Relaxed structures: NbSi2 on InAlAs2(110)

The contact is strained to fit the semiconductor's face, in one or more orientations, and the learned potential PET-MAD chose the terminations. DFT then relaxed each cell, with the semiconductor's middle held.

A periodic cell with two interfaces (Al24As52In28Nb33Si59), relaxed in r2SCAN:
196
Lattice="8.3112 0 0 0 11.8026 0 -4.0751 0.0457 41.6562" pbc="T T T"
Al 0 0 1.039
Al 4.156 0 1.039
As 2.078 1.348 1.039
As 6.233 1.348 1.039
Al 0 5.901 1.039
Al 4.156 5.901 1.039
As 2.078 7.249 1.039
As 6.233 7.249 1.039
In 2.078 2.951 3.117
In 6.233 2.951 3.117
As 0 4.554 3.117
As 4.156 4.554 3.117
In 2.078 8.852 3.117
In 6.233 8.852 3.117
As 0 10.455 3.117
As 4.156 10.455 3.117
As 2.078 1.348 5.194
As 6.233 1.348 5.194
Al 0 5.901 5.194
Al 4.156 5.901 5.194
As 2.078 7.249 5.194
As 6.233 7.249 5.194
Al 0 11.803 5.194
Al 4.156 11.803 5.194
In 6.256 8.884 7.197
As 0.036 10.421 7.199
As 4.165 10.419 7.228
In 6.184 2.926 7.325
In 2.104 3.015 7.275
As -0.053 4.519 7.312
In 2.087 8.828 7.257
As 4.171 4.621 7.38
Al 0.065 11.781 9.222
As 2.16 1.313 9.271
As 1.939 7.158 9.26
As 6.219 7.405 9.297
Al 4.155 11.682 9.332
As 6.272 1.276 9.399
Al -0.165 5.895 9.391
Al 4.156 6.103 9.458
In 1.613 8.652 11.357
In 6.24 9.007 11.445
As 3.883 10.236 11.393
As -0.022 10.686 11.413
In 2.259 1.822 11.84
In 7.148 2.079 11.788
As -0.453 5.382 11.927
As 4.38 5.799 11.998
Si 2.069 5.673 12.924
Si 4.749 1.909 13.038
Nb 0.476 0.262 13.638
Nb 5.931 4.179 13.606
Nb 6.279 7.163 13.593
Nb 3.297 7.977 13.572
Nb 3.585 11.472 13.626
Nb 0.765 3.513 13.663
Si 0.568 7.796 14.222
Si 3.359 3.744 14.31
Si 6.198 11.715 14.274
Si 5.049 9.435 14.82
Si 1.789 9.965 14.816
Si 2.195 1.611 15.004
Si -0.984 2.11 14.965
Si -0.59 5.486 15.01
Si 4.549 5.97 15.027
Nb 1.987 5.788 15.602
Nb -0.737 9.725 15.593
Nb 4.759 1.828 15.698
Si 3.151 8.134 16.217
Si 0.367 0.26 16.3
Si 0.852 3.45 16.304
Si 5.907 4.149 16.297
Si 6.404 7.372 16.255
Si 3.656 11.265 16.26
Si 0.614 7.735 16.885
Si 6.166 11.664 16.916
Si 3.382 3.811 16.955
Nb 2.233 1.52 17.713
Nb -1.009 2.163 17.717
Nb -0.539 5.444 17.711
Nb 4.54 6.096 17.702
Nb 5.01 9.37 17.667
Nb 1.755 10.018 17.666
Si 4.77 1.831 18.448
Si 1.999 5.774 18.432
Si -0.771 9.705 18.407
Si 0.412 0.146 19.088
Si 0.807 3.517 19.115
Si 5.962 4.081 19.116
Si 6.355 7.457 19.092
Si 3.188 8.019 19.084
Si 3.582 11.378 19.074
Nb 0.612 7.736 19.74
Nb 6.155 11.664 19.748
Nb 3.386 3.805 19.769
Si 2.26 1.459 20.415
Si -1.03 2.203 20.426
Si -0.519 5.4 20.427
Si 4.508 6.142 20.424
Si 5.027 9.321 20.396
Si 1.739 10.069 20.397
Si 4.772 1.831 21.061
Si 1.992 5.771 21.072
Si -0.77 9.699 21.053
Nb 0.379 0.195 21.806
Nb 0.835 3.486 21.834
Nb 5.923 4.121 21.841
Nb -1.921 7.406 21.823
Nb 3.138 8.062 21.825
Nb 3.622 11.336 21.795
Si -2.154 11.674 22.537
Si 3.384 3.792 22.568
Si 0.606 7.745 22.578
Si 2.204 1.542 23.221
Si 4.982 9.399 23.221
Si 1.794 10.009 23.231
Si -0.973 2.147 23.257
Si -0.58 5.468 23.252
Si 4.58 6.043 23.253
Nb 4.782 1.849 23.84
Nb -0.77 9.707 23.845
Nb 1.998 5.746 23.875
Si 0.34 0.242 24.488
Si 3.671 11.288 24.459
Si 0.918 3.399 24.608
Si -1.925 7.36 24.562
Si 3.083 8.146 24.579
Si 5.854 4.177 24.701
Si -2.116 11.665 25.109
Si 3.379 3.741 25.173
Si 0.534 7.877 25.273
Nb 2.24 1.329 25.877
Nb -0.924 2.144 25.944
Nb -0.501 5.498 25.896
Nb 4.447 6.161 25.921
Nb 4.964 9.409 25.885
Nb 1.841 10.185 25.934
Si 1.877 6.136 26.445
Si 4.838 1.528 26.48
Si -0.785 9.882 26.553
As 0.211 0.146 27.497
As 3.875 11.278 27.546
In -1.917 7.522 27.682
In 2.957 8.229 27.822
In 2.279 3.009 28.168
As -0.047 4.344 28.205
As 4.189 4.829 28.296
In -2.315 2.993 28.458
Al 4.097 0.063 30.11
Al 0.092 0.239 30.08
As 2.171 7.243 30.174
As 2.158 1.517 30.328
Al 0.091 5.813 30.267
As -1.908 7.242 30.284
As -2.107 1.3 30.386
Al 4.283 5.976 30.425
In 2.106 8.882 32.228
In -1.962 8.983 32.237
As 4.189 10.464 32.188
As 0.105 10.573 32.156
In -1.99 2.968 32.408
In 2.191 3.013 32.44
As 0.098 4.554 32.381
As 4.269 4.576 32.429
As -1.99 7.36 34.338
Al 0.092 11.817 34.342
Al 4.232 11.796 34.335
As -1.996 1.335 34.428
As 2.17 1.346 34.431
Al 0.069 5.975 34.4
Al 4.248 5.996 34.422
As 2.147 7.323 34.354
In -1.997 2.996 36.462
In 2.158 2.996 36.462
As 0.081 4.599 36.462
As 4.236 4.599 36.462
In -1.997 8.898 36.462
In 2.158 8.898 36.462
As 0.081 10.501 36.462
As 4.236 10.501 36.462
Al 0.081 0.046 38.54
Al 4.236 0.046 38.54
As -1.997 1.393 38.54
As 2.158 1.393 38.54
Al 0.081 5.947 38.54
Al 4.236 5.947 38.54
As -1.997 7.295 38.54
As 2.158 7.295 38.54
In -1.997 2.996 40.617
In 2.158 2.996 40.617
As 0.081 4.599 40.617
As 4.236 4.599 40.617
In -1.997 8.898 40.617
In 2.158 8.898 40.617
As 0.081 10.501 40.617
As 4.236 10.501 40.617

A periodic cell with two interfaces (Al24As52In28Nb40Si80), relaxed in r2SCAN:
224
Lattice="-8.3112 0 0 -4.1556 -11.8026 0 2.0667 3.4817 45.2921" pbc="T T T"
As -10.389 -10.455 1.039
As -6.233 -10.455 1.039
Al -8.311 -5.901 1.039
Al -4.156 -5.901 1.039
As -6.233 -4.554 1.039
As -2.078 -4.554 1.039
Al -4.156 0 1.039
Al 0 0 1.039
In -10.389 -8.852 3.117
In -6.233 -8.852 3.117
As -8.311 -7.249 3.117
As -4.156 -7.249 3.117
In -6.233 -2.951 3.117
In -2.078 -2.951 3.117
As -8.311 -1.348 3.117
As -4.156 -1.348 3.117
As -10.389 -10.455 5.195
As -6.233 -10.455 5.195
Al -8.311 -5.901 5.195
Al -4.156 -5.901 5.195
As -6.233 -4.554 5.195
As -2.078 -4.554 5.195
Al -4.156 0 5.195
Al 0 0 5.195
As -8.328 -1.469 7.179
As -4.159 -1.404 7.231
In -10.416 -8.799 7.256
In -6.241 -8.815 7.252
As -8.322 -7.22 7.286
As -4.18 -7.206 7.327
In -6.225 -3.016 7.317
In -2.108 -3.027 7.316
As -10.484 -10.553 9.198
As -6.195 -10.5 9.244
Al -0.053 -0.131 9.204
Al -4.169 0.07 9.195
Al -4.181 -5.825 9.4
Al -8.319 -6.014 9.477
As -6.274 -4.553 9.477
As -2.073 -4.591 9.455
As -8.444 -1.505 11.249
In -6.045 -9.089 11.444
As -8.316 -7.523 11.384
As -4.215 -0.81 11.434
In -10.42 -9.464 11.538
In -2.509 -3.01 11.549
In -6.054 -2.886 11.536
As -4.207 -6.503 12.141
Nb -8.396 -1.876 13.743
Nb -4.196 -8.958 13.78
Si -2.598 -6.642 13.877
Si -5.812 -6.379 13.889
Si -1.364 -4.295 13.897
Si -7.027 -4.237 13.927
Nb -4.238 -4.179 13.875
Si -6.999 0.507 13.853
Nb -4.231 0.462 13.858
Si -1.439 0.486 13.893
Si -7.102 -9.009 13.961
Si -9.686 -8.926 14
Nb -8.368 -6.595 13.965
Si -5.547 -1.816 14.03
Si -2.929 -1.828 14.047
Si -4.969 -10.11 16.037
Si -3.503 -7.783 16.025
Si -7.629 -10.154 16.116
Nb -10.481 -10.134 16.134
Nb -6.293 -7.756 16.092
Si -9.13 -7.73 16.148
Si -7.632 -5.403 16.121
Si -4.948 -5.366 16.065
Nb -2.157 -5.393 16.138
Si -3.48 -3.063 16.123
Si -0.832 -3.015 16.084
Si -7.658 -0.71 16.051
Si -4.959 -0.628 16.135
Nb -6.312 -3.036 16.15
Nb -2.144 -0.675 16.186
Si -5.648 -9.002 18.295
Nb -8.386 -8.945 18.323
Si -2.81 -8.88 18.3
Si -9.816 -6.641 18.321
Nb -4.232 -6.586 18.282
Si -6.961 -6.53 18.304
Si -5.652 -4.284 18.32
Nb -8.385 -4.223 18.324
Si -2.805 -4.166 18.326
Nb -4.229 -1.858 18.33
Si -1.495 -1.938 18.332
Si -6.962 -1.793 18.317
Si -5.666 0.443 18.328
Nb -0.075 0.499 18.301
Si -2.798 0.569 18.338
Si -6.953 -8.997 20.5
Si -9.819 -8.891 20.502
Nb -4.231 -8.943 20.496
Nb -8.387 -6.587 20.501
Si -2.813 -6.634 20.504
Si -5.65 -6.534 20.496
Si -6.961 -4.276 20.509
Nb -4.231 -4.225 20.509
Si -1.5 -4.178 20.514
Nb -8.384 -1.866 20.509
Si -2.805 -1.917 20.515
Si -5.66 -1.817 20.511
Si -6.969 0.447 20.503
Nb -4.233 0.497 20.507
Si -1.492 0.543 20.504
Si -9.14 -7.763 22.717
Nb -6.309 -7.763 22.702
Si -3.48 -7.767 22.715
Si -7.635 -5.409 22.717
Si -4.983 -5.409 22.717
Nb -2.154 -5.408 22.715
Si -3.478 -3.053 22.722
Nb -6.308 -3.05 22.716
Si -0.829 -3.046 22.717
Si -7.63 -0.688 22.713
Si -4.985 -0.685 22.72
Nb -2.155 -0.683 22.708
Nb -6.311 1.673 22.702
Si -3.478 1.678 22.712
Si -0.83 1.675 22.705
Si -5.665 -9.012 24.886
Nb -8.391 -8.949 24.924
Si -2.786 -8.89 24.9
Si -9.822 -6.638 24.922
Nb -4.226 -6.591 24.931
Si -6.962 -6.531 24.903
Si -5.652 -4.287 24.915
Nb -8.396 -4.225 24.927
Si -2.796 -4.179 24.932
Nb -4.227 -1.867 24.928
Si -1.508 -1.92 24.908
Si -6.957 -1.81 24.907
Si -5.671 0.443 24.902
Si -2.811 0.548 24.899
Nb -0.076 0.495 24.913
Nb -4.228 -8.941 27.036
Si -6.937 -8.947 27.092
Nb -8.39 -6.615 27.082
Si -5.668 -6.586 27.1
Si -6.953 -4.265 27.07
Nb -4.232 -4.221 27.122
Nb -8.394 -1.863 27.085
Si -2.778 -1.92 27.147
Si -5.673 -1.803 27.091
Si -6.971 0.47 27.132
Nb -4.247 0.5 27.061
Si -1.525 0.514 27.083
Si -9.83 -8.924 27.156
Si -2.785 -6.633 27.171
Si -1.529 -4.185 27.187
Si -0.839 1.664 29.148
Si -7.618 -5.393 29.216
Si -3.502 1.737 29.183
Si -3.539 -7.779 29.32
Si -4.985 -5.507 29.25
Si -8.826 -3.157 29.32
Nb -6.297 -3.073 29.252
Si -3.762 -2.833 29.328
Si -7.616 -0.78 29.344
Si -4.952 -0.711 29.295
Nb -2.187 -0.655 29.32
Si -9.073 -7.784 29.355
Nb -6.311 -7.815 29.383
Nb -2.112 -5.425 29.432
Nb -6.298 1.651 29.478
As -2.126 -2.973 31.048
In -8.323 -6.033 31.643
In -0.372 0.506 31.648
In -3.997 0.621 31.662
As -6.286 -9.136 31.767
In -3.901 -5.601 31.774
As -6.2 -4.047 31.801
As -6.359 2.057 31.958
Al -6.228 -2.524 33.705
As 0.014 -1.096 33.737
As -4.198 -1.044 33.723
Al -2.105 -2.327 33.771
Al -10.436 -8.428 34.04
Al -6.229 -8.265 34.022
As -8.385 -7.075 34.005
As -4.119 -7.01 33.97
In -8.338 -5.3 35.931
As -6.245 -3.723 35.905
As -2.105 -3.708 35.856
In -0.027 0.441 35.903
In -4.151 0.466 35.9
In -4.166 -5.319 35.954
As -6.254 2.012 36.047
As -2.078 2.068 35.988
Al -10.4 -8.32 38.034
Al -6.247 -8.322 38.024
As -8.325 -6.951 37.995
As -4.167 -6.961 38.011
Al -6.246 -2.431 38.013
Al -2.093 -2.423 38.005
As -4.167 -1.085 38.015
As -0.016 -1.094 38.023
In -8.322 -5.37 40.098
In -4.167 -5.37 40.098
As -6.245 -3.767 40.098
As -2.089 -3.767 40.098
In -4.167 0.531 40.098
In -0.011 0.531 40.098
As -6.245 2.134 40.098
As -2.089 2.134 40.098
Al -10.4 -8.321 42.175
Al -6.245 -8.321 42.175
As -8.322 -6.973 42.175
As -4.167 -6.973 42.175
Al -6.245 -2.42 42.175
Al -2.089 -2.42 42.175
As -4.167 -1.072 42.175
As -0.011 -1.072 42.175
In -8.322 -5.37 44.253
In -4.167 -5.37 44.253
As -6.245 -3.767 44.253
As -2.089 -3.767 44.253
In -4.167 0.531 44.253
In -0.011 0.531 44.253
As -6.245 2.134 44.253
As -2.089 2.134 44.253
